Relaxed structures from a DFT study of an O vacancy near the interface of Al2O3 on 4H-SiC(0001)

They can include metastable forms and reference structures, such as a clean host or a free molecule. Learned potentials proposed many of the starting structures, and made any amorphous part.

A periodic cell (Al50C75H4O80Si75, charge -2), relaxed in r2SCAN:
284
Lattice="11.0974 0 0 -0.4268 11.0892 0 0.2194 0.2714 24.2736" pbc="T T T"
C 8.192 0.767 0.146
C 10.347 3.083 0.22
C 7.322 3.712 0.24
C 4.29 4.419 0.167
C 6.497 6.639 0.199
C 0.467 8.194 0.171
C 5.608 9.59 0.237
C 0.045 0.098 0.307
C 5.189 1.476 0.3
C 2.235 2.295 0.342
C 3.478 7.5 0.293
C 8.691 8.893 0.283
C 2.651 10.328 0.258
C 1.312 5.226 0.394
C 9.472 5.963 0.435
Si 6.501 0.233 0.803
Si 8.626 2.492 0.791
Si 5.606 3.229 0.829
Si 4.758 6.168 0.757
Si 6.907 8.379 0.807
Si 0.934 9.899 0.83
Si 3.486 0.944 0.871
Si 0.474 1.832 0.876
Si 7.739 5.426 0.889
Si 1.738 7.005 0.853
Si 9.014 10.663 0.892
Si 2.652 4.014 0.986
Si 9.939 7.686 0.973
Si 3.932 9.189 0.964
Si 10.72 4.725 1.057
C 6.473 0.274 2.741
C 8.612 2.499 2.738
C 5.606 3.24 2.75
C 4.75 6.198 2.714
C 6.917 8.406 2.74
C 3.475 1.023 2.779
C 0.5 1.789 2.786
C 2.625 3.999 2.843
C 7.738 5.45 2.791
C 1.766 6.955 2.777
C 9.899 7.685 2.842
C 3.916 9.166 2.837
C 0.903 9.907 2.765
C 9.017 10.64 2.792
C 10.727 4.725 2.894
Si 1.767 0.535 3.397
Si 9.878 1.28 3.399
Si 6.898 2.003 3.363
Si 3.913 2.745 3.409
Si 9.004 4.214 3.431
Si 6.023 4.967 3.384
Si 3.058 5.736 3.407
Si 8.174 7.18 3.409
Si 5.198 7.917 3.381
Si 2.193 8.682 3.411
Si 10.307 9.421 3.419
Si 7.314 10.136 3.392
Si 4.343 10.891 3.411
Si 0.919 3.49 3.46
Si 0.075 6.462 3.458
C 1.763 0.536 5.306
C 9.874 1.283 5.309
C 6.887 2.011 5.285
C 3.904 2.754 5.312
C 0.916 3.492 5.344
C 9.011 4.227 5.328
C 6.025 4.974 5.296
C 3.05 5.723 5.314
C 0.064 6.455 5.345
C 8.167 7.189 5.313
C 5.187 7.921 5.298
C 2.188 8.67 5.317
C 10.301 9.418 5.319
C 7.309 10.14 5.301
C 4.328 10.892 5.312
Si 6.46 0.287 5.922
Si 3.471 1.029 5.927
Si 0.485 1.763 5.939
Si 8.583 2.504 5.934
Si 5.613 3.249 5.92
Si 2.627 3.992 5.937
Si 10.724 4.725 5.95
Si 7.732 5.466 5.932
Si 4.756 6.207 5.935
Si 1.77 6.948 5.95
Si 9.872 7.692 5.938
Si 6.884 8.419 5.934
Si 3.903 9.161 5.925
Si 0.911 9.902 5.936
Si 9.014 10.644 5.927
C 6.448 0.286 7.815
C 3.466 1.032 7.819
C 0.482 1.764 7.832
C 8.572 2.508 7.832
C 5.611 3.256 7.818
C 2.62 3.99 7.832
C 10.719 4.724 7.839
C 7.736 5.473 7.824
C 4.751 6.208 7.832
C 1.764 6.938 7.841
C 9.867 7.694 7.822
C 6.877 8.423 7.829
C 3.894 9.163 7.83
C 0.91 9.894 7.829
C 9.009 10.648 7.821
Si 5.177 1.529 8.437
Si 8.143 0.778 8.454
Si 2.193 2.264 8.455
Si 10.284 2.99 8.45
Si 7.309 3.765 8.474
Si 4.329 4.482 8.456
Si 1.332 5.212 8.469
Si 9.44 5.976 8.461
Si 6.461 6.697 8.474
Si 3.469 7.439 8.468
Si 0.476 8.166 8.465
Si 8.581 8.922 8.459
Si 5.599 9.652 8.473
Si 2.612 10.4 8.46
Si 10.724 11.121 8.451
C 5.17 1.543 10.31
C 10.266 2.978 10.335
C 9.451 5.994 10.337
C 8.572 8.931 10.341
C 10.724 11.108 10.341
C 8.117 0.774 10.352
C 2.194 2.271 10.368
C 7.31 3.787 10.4
C 4.323 4.478 10.357
C 1.324 5.196 10.378
C 6.463 6.695 10.365
C 3.455 7.435 10.37
C 0.478 8.154 10.364
C 5.585 9.65 10.385
C 2.606 10.411 10.366
Si 0.472 1.755 10.92
Si 8.547 2.494 10.921
Si 8.993 10.65 10.94
Si 6.401 0.293 10.997
Si 3.482 1.051 10.966
Si 5.605 3.253 10.963
Si 2.618 3.994 10.966
Si 10.684 4.719 10.962
Si 4.758 6.21 10.967
Si 1.749 6.912 10.983
Si 9.852 7.716 10.991
Si 6.871 8.416 11.019
Si 3.876 9.159 10.979
Si 0.905 9.873 10.971
Si 7.781 5.533 11.061
H 0.502 1.72 12.396
O 10.565 4.659 12.545
H 4.723 6.181 12.459
O 6.18 0.372 12.628
O 3.608 1.13 12.638
O 8.415 2.433 12.58
O 5.561 3.163 12.636
O 2.749 4.008 12.646
O 1.827 6.865 12.646
O 9.737 7.897 12.644
O 6.905 8.284 12.618
O 3.759 9.254 12.627
O 0.89 9.677 12.614
O 9.057 10.738 12.575
O 8.001 5.697 12.695
Al 4.263 10.83 13.521
Al 3.915 2.836 13.614
Al 8.097 7.448 13.611
Al 9.313 4.134 13.675
Al 2.012 8.497 13.699
Al 10.169 9.426 13.744
Al 9.544 1.052 13.79
Al 6.872 2.342 13.767
Al 2.548 5.441 13.94
O 10.293 2.641 14.161
O 10.51 11.142 14.408
O 7.931 1.034 14.639
O 7.694 3.779 14.589
O 2.712 10.178 14.593
O 5.052 1.88 14.677
O 2.901 7.103 14.723
O 8.69 8.907 14.662
O 2.055 1.781 14.811
O 3.882 4.354 14.762
O 0.465 8.709 14.788
O 1.227 4.616 14.938
Al 1.136 11.132 14.86
Al 0.689 2.872 15.052
O 9.716 5.265 15.062
O 5.202 10.365 15.091
O 7.557 6.843 15.271
Al 7.861 5.153 15.73
Al 6.628 11.195 15.821
Al 0.107 5.569 15.954
Al 3.871 9.64 16.074
Al 8.094 8.417 16.297
Al 4.633 1.538 16.37
Al 4.393 4.375 16.454
Al 2.915 7.213 16.487
O 11.017 2.456 16.641
Al 0.411 8.635 16.63
O 0.637 10.711 16.583
O 6.163 4.329 16.737
O 1.04 6.896 16.66
O 4.566 8.052 16.818
O 2.342 8.918 16.838
O 6.318 1.395 16.903
O 7.379 10.071 16.94
O 3.481 11.145 16.994
O 9.716 8.478 17.142
O 3.255 5.564 17.238
O 8.739 5.079 17.317
Al 0.28 0.975 17.512
O 0.233 4.791 17.591
Al 6.852 2.925 17.676
Al 9.945 3.624 17.702
O 7.209 7.537 17.814
O 8.524 2.553 17.912
Al 1.96 10.492 17.862
O 1.881 1.149 18.325
Al 1.79 5.316 18.318
Al 8.505 6.463 18.406
Al 5.417 7.833 18.403
O 10.145 0.256 18.497
Al 3.271 2.216 18.565
O 0.622 9.026 18.58
Al 7.171 10.339 18.745
Al 9.966 8.953 18.963
O 5.586 9.602 18.994
O 2.292 3.683 19.06
O 10.438 2.875 19.274
O 6.213 3.392 19.339
Al 9.194 1.494 19.4
O 9.774 7.187 19.399
O 2.623 10.07 19.415
O 4.57 1.174 19.543
O 5.497 6.277 19.503
O 7.403 0.865 19.555
O 1.636 6.499 19.636
O 3.766 7.937 19.611
Al 1.988 8.371 19.719
O 8.358 9.418 19.665
O 8.181 5.402 19.797
Al 4.242 10.428 19.832
Al 0.857 3.178 20.019
Al 6.534 4.994 20.01
Al 5.971 2.002 20.444
Al 4.417 6.905 20.845
O 1.299 1.805 20.934
Al 9.394 6.242 20.936
O 9.67 1.025 21.137
O 0.641 4.456 21.149
O 10.466 9.63 21.101
Al 1.476 6.083 21.446
Al 0.338 0.316 21.539
O 4.384 2.685 21.515
O 1.758 8.389 21.549
Al 8.599 9.216 21.469
O 3.402 5.614 21.591
O 4.353 10.275 21.612
O 8.238 7.403 21.662
Al 2.834 1.611 21.839
O 7.235 2.284 21.814
O 6.477 5.072 21.825
O 10.883 6.823 21.783
O 5.675 7.823 21.753
O 7.226 10.292 21.997
O 1.811 11.039 21.966
O 9.237 4.66 22.061
Al 8.36 0.865 22.375
Al 0.06 8.473 22.446
Al 6.847 6.767 22.518
Al 5.654 9.493 22.547
Al 7.678 3.894 22.56
Al 3.911 4.147 22.578
Al 2.804 9.704 22.591
Al 10.879 4.279 22.726
O 2.606 2.829 23.144
O 11.05 0.54 23.2
O 1.261 5.324 23.233
O 3.702 8.222 23.175
O 9.371 9.093 23.153
H 5.4 1.74 23.477
H 9.74 6.289 23.622

A periodic cell (Al50C75H4O80Si75, charge -1, net moment 1 μB), relaxed in r2SCAN:
284
Lattice="11.0974 0 0 -0.4268 11.0892 0 0.2194 0.2714 24.2736" pbc="T T T"
C 8.179 0.787 0.142
C 10.334 3.099 0.206
C 7.308 3.731 0.223
C 4.277 4.429 0.163
C 6.493 6.646 0.227
C 0.435 8.196 0.19
C 5.605 9.61 0.232
C 0.03 0.11 0.304
C 5.176 1.499 0.311
C 2.218 2.32 0.35
C 3.45 7.517 0.263
C 8.676 8.899 0.294
C 1.301 5.243 0.39
C 9.457 5.971 0.439
C 2.627 10.396 0.512
Si 6.49 0.255 0.814
Si 8.615 2.514 0.785
Si 5.599 3.253 0.833
Si 4.743 6.179 0.75
Si 6.898 8.387 0.822
Si 0.88 9.897 0.842
Si 0.46 1.849 0.873
Si 7.73 5.434 0.905
Si 1.715 7.021 0.855
Si 8.995 10.676 0.89
Si 3.486 1.037 0.951
Si 2.639 4.039 0.99
Si 9.919 7.691 0.997
Si 3.946 9.183 0.955
Si 10.711 4.736 1.055
C 6.466 0.289 2.742
C 8.603 2.515 2.731
C 4.738 6.214 2.708
C 6.908 8.42 2.745
C 3.472 1.056 2.827
C 0.49 1.803 2.781
C 5.6 3.258 2.751
C 2.618 4.016 2.845
C 7.732 5.46 2.798
C 1.757 6.968 2.774
C 3.909 9.177 2.83
C 0.891 9.919 2.775
C 9.008 10.654 2.786
C 10.721 4.737 2.891
C 9.885 7.695 2.856
Si 1.754 0.55 3.408
Si 9.869 1.295 3.397
Si 6.892 2.02 3.367
Si 3.91 2.778 3.433
Si 8.999 4.226 3.436
Si 6.016 4.983 3.387
Si 3.048 5.752 3.41
Si 8.164 7.19 3.419
Si 5.192 7.927 3.386
Si 2.183 8.692 3.413
Si 10.293 9.432 3.429
Si 7.307 10.151 3.396
Si 4.34 10.903 3.42
Si 0.912 3.504 3.462
Si 0.067 6.473 3.463
C 1.758 0.548 5.309
C 9.869 1.294 5.305
C 6.882 2.023 5.285
C 3.901 2.772 5.324
C 0.913 3.503 5.343
C 9.008 4.238 5.328
C 6.02 4.987 5.295
C 3.045 5.736 5.313
C 0.061 6.465 5.345
C 8.161 7.199 5.316
C 5.181 7.933 5.297
C 2.185 8.682 5.315
C 10.295 9.43 5.321
C 7.304 10.152 5.3
C 4.325 10.901 5.314
Si 6.457 0.298 5.924
Si 3.467 1.042 5.93
Si 0.48 1.776 5.94
Si 8.579 2.515 5.934
Si 5.612 3.262 5.926
Si 2.622 4.006 5.943
Si 7.728 5.476 5.934
Si 4.752 6.218 5.937
Si 9.868 7.701 5.939
Si 6.88 8.431 5.936
Si 3.899 9.171 5.929
Si 0.907 9.912 5.937
Si 9.01 10.657 5.928
Si 10.721 4.735 5.951
Si 1.766 6.959 5.95
C 6.447 0.295 7.814
C 3.465 1.042 7.818
C 0.482 1.773 7.829
C 8.572 2.516 7.829
C 5.612 3.266 7.819
C 2.619 4 7.833
C 10.72 4.733 7.837
C 7.735 5.482 7.821
C 4.75 6.218 7.831
C 1.763 6.948 7.839
C 9.867 7.703 7.819
C 6.874 8.432 7.827
C 3.893 9.171 7.829
C 0.91 9.903 7.826
C 9.008 10.657 7.818
Si 5.177 1.538 8.436
Si 10.285 2.998 8.447
Si 10.724 11.131 8.446
Si 8.142 0.787 8.451
Si 2.193 2.273 8.454
Si 7.31 3.773 8.472
Si 4.33 4.491 8.456
Si 1.332 5.221 8.468
Si 9.441 5.983 8.456
Si 6.461 6.705 8.472
Si 3.469 7.447 8.467
Si 0.477 8.175 8.461
Si 8.58 8.93 8.454
Si 5.598 9.661 8.473
Si 2.612 10.409 8.458
C 8.119 0.78 10.349
C 5.174 1.549 10.31
C 10.269 2.984 10.33
C 9.455 5.998 10.33
C 8.575 8.936 10.333
C 10.727 11.116 10.333
C 2.198 2.277 10.365
C 7.314 3.793 10.395
C 4.327 4.484 10.356
C 1.328 5.203 10.376
C 6.465 6.701 10.361
C 3.458 7.441 10.368
C 0.484 8.161 10.358
C 5.586 9.656 10.385
C 2.61 10.418 10.363
Si 0.475 1.761 10.916
Si 8.552 2.5 10.912
Si 8.997 10.655 10.927
Si 6.405 0.299 10.994
Si 3.485 1.056 10.963
Si 5.611 3.259 10.957
Si 2.622 3.998 10.96
Si 10.69 4.724 10.953
Si 4.762 6.216 10.965
Si 1.752 6.917 10.978
Si 9.859 7.72 10.974
Si 6.875 8.422 11.014
Si 3.877 9.165 10.974
Si 0.908 9.882 10.961
Si 7.785 5.537 11.051
H 0.508 1.718 12.39
O 10.578 4.658 12.537
H 4.726 6.187 12.458
O 6.189 0.378 12.63
O 3.615 1.133 12.637
O 8.424 2.44 12.574
O 5.576 3.165 12.632
O 2.762 4.007 12.642
O 1.834 6.87 12.643
O 9.753 7.894 12.629
O 6.914 8.287 12.612
O 3.755 9.257 12.626
O 0.893 9.693 12.608
O 9.07 10.737 12.562
O 8.008 5.697 12.685
Al 4.269 10.834 13.52
Al 3.947 2.838 13.594
Al 8.118 7.439 13.576
Al 9.33 4.109 13.652
Al 2.035 8.496 13.679
Al 10.185 9.432 13.707
Al 9.553 1.041 13.78
Al 6.886 2.331 13.755
Al 2.559 5.426 13.931
O 10.308 2.626 14.143
O 10.501 11.133 14.413
O 7.943 1.023 14.632
O 7.709 3.766 14.588
O 8.711 8.91 14.627
O 2.726 10.159 14.604
O 5.066 1.86 14.666
O 2.919 7.09 14.719
O 2.049 1.732 14.835
O 3.903 4.341 14.755
O 0.49 8.744 14.773
O 1.249 4.582 14.937
Al 1.125 11.087 14.85
Al 0.698 2.838 15.042
O 9.744 5.247 15.037
O 5.209 10.343 15.095
O 7.599 6.835 15.247
Al 7.926 5.145 15.7
Al 6.637 11.181 15.806
Al 0.127 5.532 15.95
Al 3.867 9.618 16.065
Al 8.14 8.407 16.235
Al 4.65 1.52 16.356
Al 4.407 4.35 16.444
Al 2.883 7.173 16.479
O 10.987 2.427 16.625
O 1.016 6.898 16.611
Al 0.41 8.63 16.606
O 0.621 10.68 16.589
O 6.173 4.341 16.769
O 4.557 8 16.846
O 6.34 1.39 16.899
O 2.352 8.894 16.864
O 7.377 10.035 16.922
O 3.494 11.126 16.994
O 9.721 8.458 17.121
O 3.251 5.527 17.238
O 8.818 5.05 17.29
Al 0.26 0.957 17.512
O 0.292 4.757 17.6
Al 6.839 2.926 17.702
Al 9.994 3.592 17.712
O 7.299 7.477 17.74
Al 1.958 10.502 17.834
O 8.518 2.59 17.987
Al 5.629 7.793 18.249
O 1.871 1.15 18.297
Al 1.844 5.223 18.357
Al 8.584 6.423 18.362
O 10.119 0.222 18.502
Al 3.302 2.163 18.556
O 0.585 9.003 18.58
Al 7.159 10.328 18.723
Al 9.931 8.944 18.93
O 5.583 9.498 18.927
O 2.344 3.619 19.119
O 10.519 2.792 19.256
Al 9.167 1.492 19.383
O 6.151 3.421 19.356
O 9.802 7.161 19.391
O 2.575 10.088 19.403
O 7.385 0.836 19.538
O 4.574 1.13 19.508
O 5.378 6.434 19.507
O 1.738 6.492 19.612
O 8.317 9.368 19.642
Al 1.873 8.367 19.729
O 8.092 5.45 19.752
Al 4.255 10.335 19.788
Al 6.434 5.068 19.97
Al 0.919 3.049 20.068
O 3.608 8.288 20.351
Al 5.909 1.997 20.454
Al 9.357 6.218 20.914
O 1.352 1.616 20.957
Al 4.445 6.964 21.024
O 9.625 1.088 21.14
O 10.4 9.652 21.1
O 0.679 4.38 21.15
Al 1.472 6.052 21.442
Al 11.26 0.321 21.514
O 4.383 2.643 21.524
O 1.523 8.348 21.529
Al 8.585 9.2 21.452
O 3.417 5.598 21.61
O 4.527 10.366 21.553
O 8.251 7.396 21.655
O 7.195 2.292 21.805
O 6.438 5.121 21.797
O 10.839 6.738 21.798
Al 2.892 1.508 21.914
O 5.75 7.873 21.855
O 9.202 4.637 22.007
Al 2.936 9.391 22.036
O 7.29 10.327 21.998
O 2.116 10.93 22.227
Al 8.321 0.911 22.381
Al 7.632 3.909 22.531
Al -0.026 8.437 22.501
Al 5.747 9.572 22.545
Al 3.896 4.117 22.581
Al 6.891 6.774 22.565
Al 10.852 4.316 22.711
O 2.616 2.8 23.149
O 3.634 8.187 23.128
O 11.114 0.515 23.186
O 1.267 5.321 23.226
O 9.347 9.065 23.161
H 5.365 1.755 23.489
H 9.719 6.3 23.624

A periodic cell (Al50C75H4O80Si75), relaxed in r2SCAN:
284
Lattice="11.0974 0 0 -0.4268 11.0892 0 0.2194 0.2714 24.2736" pbc="T T T"
C 8.173 0.766 0.12
C 10.32 3.045 0.224
C 7.312 3.712 0.221
C 4.277 4.406 0.172
C 6.484 6.625 0.227
C 0.436 8.172 0.21
C 8.679 8.883 0.246
C 5.582 9.597 0.18
C 0.05 0.058 0.29
C 5.17 1.487 0.311
C 3.424 7.479 0.262
C 2.584 10.444 0.266
C 2.208 2.303 0.372
C 1.286 5.2 0.372
C 9.455 5.948 0.426
Si 6.48 0.236 0.8
Si 8.602 2.488 0.796
Si 5.603 3.24 0.841
Si 4.736 6.158 0.759
Si 6.89 8.37 0.786
Si 0.454 1.809 0.882
Si 7.727 5.418 0.904
Si 1.701 6.981 0.862
Si 3.917 9.176 0.889
Si 0.869 9.868 0.875
Si 8.995 10.653 0.851
Si 3.486 1.041 0.973
Si 2.633 4.023 0.997
Si 10.699 4.708 1.048
Si 9.91 7.668 0.986
C 6.465 0.276 2.723
C 8.597 2.499 2.728
C 5.598 3.247 2.749
C 4.731 6.204 2.701
C 6.904 8.418 2.709
C 3.469 1.036 2.82
C 0.488 1.781 2.777
C 2.614 4.003 2.845
C 7.729 5.449 2.79
C 1.747 6.944 2.771
C 9.877 7.685 2.84
C 3.885 9.182 2.767
C 0.911 9.904 2.77
C 9.018 10.645 2.752
C 10.714 4.719 2.881
Si 1.753 0.538 3.415
Si 9.866 1.282 3.393
Si 6.889 2.008 3.365
Si 3.909 2.768 3.432
Si 8.993 4.214 3.433
Si 6.014 4.976 3.386
Si 3.044 5.739 3.413
Si 8.156 7.184 3.406
Si 5.182 7.928 3.352
Si 2.183 8.671 3.406
Si 10.296 9.421 3.414
Si 7.312 10.143 3.375
Si 4.34 10.89 3.407
Si 0.907 3.491 3.459
Si 0.057 6.457 3.458
C 1.758 0.545 5.305
C 9.869 1.291 5.295
C 6.881 2.02 5.276
C 3.9 2.767 5.316
C 0.911 3.499 5.336
C 9.006 4.235 5.32
C 6.018 4.987 5.286
C 3.043 5.732 5.308
C 0.056 6.461 5.335
C 8.156 7.2 5.299
C 5.175 7.939 5.267
C 2.186 8.677 5.301
C 10.297 9.428 5.302
C 7.308 10.152 5.277
C 4.324 10.896 5.297
Si 6.458 0.296 5.913
Si 3.468 1.04 5.927
Si 0.48 1.775 5.94
Si 8.58 2.513 5.928
Si 5.612 3.262 5.92
Si 2.62 4.003 5.94
Si 10.719 4.733 5.948
Si 7.727 5.478 5.925
Si 4.75 6.222 5.924
Si 1.764 6.956 5.945
Si 9.864 7.702 5.928
Si 6.876 8.433 5.918
Si 3.897 9.17 5.92
Si 0.907 9.909 5.93
Si 9.011 10.655 5.918
C 6.448 0.301 7.8
C 3.466 1.05 7.812
C 0.484 1.781 7.826
C 8.577 2.523 7.817
C 5.615 3.275 7.808
C 2.62 4.006 7.827
C 10.722 4.739 7.832
C 7.738 5.49 7.808
C 4.751 6.229 7.817
C 1.762 6.954 7.83
C 9.865 7.711 7.806
C 6.872 8.44 7.808
C 3.891 9.18 7.817
C 0.909 9.909 7.815
C 9.009 10.663 7.803
Si 8.144 0.795 8.438
Si 5.179 1.548 8.427
Si 10.286 3.008 8.446
Si 4.331 4.502 8.446
Si 9.442 5.993 8.447
Si 8.578 8.94 8.441
Si 10.723 11.139 8.437
Si 2.195 2.284 8.458
Si 7.317 3.782 8.457
Si 1.336 5.229 8.465
Si 6.463 6.714 8.459
Si 3.468 7.457 8.457
Si 0.475 8.183 8.45
Si 5.598 9.669 8.459
Si 2.61 10.419 8.453
C 8.124 0.799 10.332
C 5.179 1.571 10.299
C 10.273 3.003 10.332
C 4.332 4.504 10.346
C 9.46 6.015 10.319
C 6.471 6.714 10.348
C 0.48 8.177 10.344
C 8.572 8.955 10.321
C 10.723 11.134 10.322
C 2.199 2.301 10.376
C 7.327 3.81 10.375
C 1.337 5.22 10.373
C 3.457 7.458 10.357
C 5.585 9.671 10.367
C 2.604 10.439 10.356
Si 0.475 1.776 10.918
Si 8.555 2.516 10.91
Si 5.627 3.285 10.926
Si 10.698 4.746 10.949
Si 0.897 9.899 10.947
Si 8.994 10.675 10.917
Si 6.412 0.317 10.969
Si 3.49 1.084 10.971
Si 2.633 4.023 10.974
Si 7.794 5.552 11.039
Si 4.767 6.237 10.953
Si 1.751 6.939 10.965
Si 9.854 7.739 10.966
Si 6.872 8.438 11
Si 3.873 9.184 10.959
H 0.493 1.727 12.395
H 4.736 6.218 12.444
O 10.607 4.711 12.535
O 6.2 0.388 12.598
O 3.644 1.164 12.634
O 8.421 2.452 12.573
O 5.633 3.258 12.608
O 1.818 6.907 12.633
O 9.733 7.925 12.618
O 6.904 8.294 12.599
O 3.746 9.293 12.609
O 0.836 9.706 12.592
O 9.062 10.776 12.556
O 2.803 4.087 12.668
O 8.031 5.704 12.678
Al 4.255 10.885 13.394
Al 4.09 3.129 13.633
Al 8.113 7.46 13.567
Al 9.351 4.223 13.666
Al 1.928 8.533 13.683
Al 10.129 9.494 13.684
Al 9.521 1.125 13.764
Al 6.909 2.44 13.788
Al 2.533 5.544 13.931
O 10.291 2.708 14.156
O 10.438 11.187 14.438
O 2.586 10.237 14.53
O 7.913 1.088 14.634
O 7.744 3.844 14.608
O 8.682 8.936 14.621
O 5.104 2.098 14.702
O 4.024 4.671 14.745
O 2.815 7.2 14.74
O 0.405 8.781 14.775
O 1.997 1.796 14.892
Al 1.05 11.198 14.861
O 1.252 4.658 14.955
O 5.123 10.446 15.031
Al 0.676 2.915 15.067
O 9.762 5.348 15.059
O 7.574 6.863 15.239
Al 6.989 0.179 15.787
Al 7.954 5.199 15.751
Al 3.68 9.956 15.896
Al 0.141 5.599 16.001
Al 8.083 8.428 16.217
Al 4.595 1.785 16.385
Al 4.643 5.201 16.364
Al 2.816 7.167 16.508
O 10.956 2.419 16.638
O 0.945 7.044 16.639
Al 0.221 8.696 16.578
O 0.644 10.661 16.605
O 6.259 4.5 16.797
O 4.739 7.038 16.788
O 3.826 0.224 16.95
O 6.316 1.483 16.888
O 7.267 10.046 16.859
O 2.771 8.897 16.961
O 3.019 5.464 17.223
O 9.629 8.541 17.162
O 8.872 5.075 17.327
Al 0.252 0.975 17.576
O 0.281 4.77 17.639
Al 6.826 3.009 17.698
O 7.326 7.458 17.743
Al 10.014 3.578 17.755
Al 1.957 10.48 17.887
O 8.506 2.621 18.086
Al 5.637 7.578 18.211
O 1.834 1.124 18.405
Al 8.66 6.483 18.382
Al 3.325 2.169 18.479
Al 1.821 5.13 18.45
O 0.616 9.057 18.532
O 9.686 11.19 18.521
Al 7.04 10.229 18.652
O 5.444 9.356 18.766
Al 9.895 9.131 18.983
O 10.627 2.581 19.207
O 2.361 3.55 19.204
Al 9.123 1.411 19.367
O 6.181 3.438 19.382
O 9.835 7.265 19.428
O 2.652 10.035 19.415
O 7.346 0.736 19.517
O 4.605 1.131 19.503
O 5.381 6.383 19.588
O 8.154 9.296 19.604
O 1.66 6.421 19.704
Al 4.302 10.411 19.671
O 8.161 5.495 19.778
Al 1.775 8.386 19.811
Al 6.51 5.068 19.997
Al 1.018 2.779 20.088
Al 5.909 2.001 20.442
O 3.398 8.108 20.556
Al 9.444 6.272 20.928
O 10.206 9.697 20.898
O 1.506 1.332 21.049
Al 4.415 6.87 21.093
O 9.603 1.133 21.177
O 0.679 4.131 21.178
Al 1.5 5.772 21.434
Al 8.523 9.165 21.392
O 4.539 10.27 21.429
Al 11.146 0.247 21.482
O 1.361 9.017 21.511
O 4.427 2.54 21.603
O 3.411 5.446 21.613
O 8.285 7.378 21.71
O 7.205 2.3 21.786
O 6.474 5.108 21.817
O 11.013 6.801 21.755
O 5.733 7.846 21.872
O 9.255 4.656 22.023
Al 3.025 9.304 22.012
O 7.281 10.329 21.979
Al 2.991 1.419 22.098
Al 8.263 0.915 22.376
Al 7.672 3.912 22.533
Al 0.008 8.469 22.546
Al 5.767 9.565 22.494
Al 3.936 4.035 22.615
Al 6.899 6.756 22.578
Al 10.848 4.155 22.726
O 2.754 10.931 23.009
O 0.362 0.331 23.139
O 3.509 8.005 23.1
O 9.388 9.123 23.101
O 2.606 2.785 23.171
O 1.228 5.216 23.219
H 5.366 1.753 23.491
H 9.726 6.261 23.613
